Relaxed structures from a DFT study of gaseous SiCl(OSiH3); name: chloro(siloxo)silicon

They can include metastable forms and fragments. An ion may have rearranged or come apart. Learned potentials proposed many of the starting structures.

The neutral form of SiCl(OSiH3) (1 Cl, 3 H, 1 O and 2 Si atoms, singlet), relaxed in ωB97X-D3(BJ):
7
pbc="F F F"
Si -0.52 2.148 -0.352
Cl 0.484 1.452 -2.07
Si 0.027 -0.764 0.472
O -0.514 0.808 0.573
H -0.329 -1.422 1.748
H 1.494 -0.774 0.286
H -0.642 -1.448 -0.656

The cation of SiCl(OSiH3) (1 Cl, 3 H, 1 O and 2 Si atoms, charge +1, doublet), relaxed in ωB97X-D3(BJ):
7
pbc="F F F"
Si -0.373 1.974 -0.44
Cl 0.237 2.883 -2.081
Si 0.034 -1.091 0.56
O -0.064 0.485 -0.163
H -0.623 -0.948 1.867
H 1.478 -1.349 0.641
H -0.69 -1.954 -0.383

The anion of SiCl(OSiH3) (1 Cl, 3 H, 1 O and 2 Si atoms, charge -1, doublet), relaxed in ωB97X-D3(BJ):
7
pbc="F F F"
Si -0.511 2.246 -0.315
Cl 0.503 1.308 -2.106
Si 0.009 -0.691 0.454
O -0.555 0.812 0.644
H -0.31 -1.459 1.701
H 1.486 -0.772 0.286
H -0.623 -1.444 -0.665
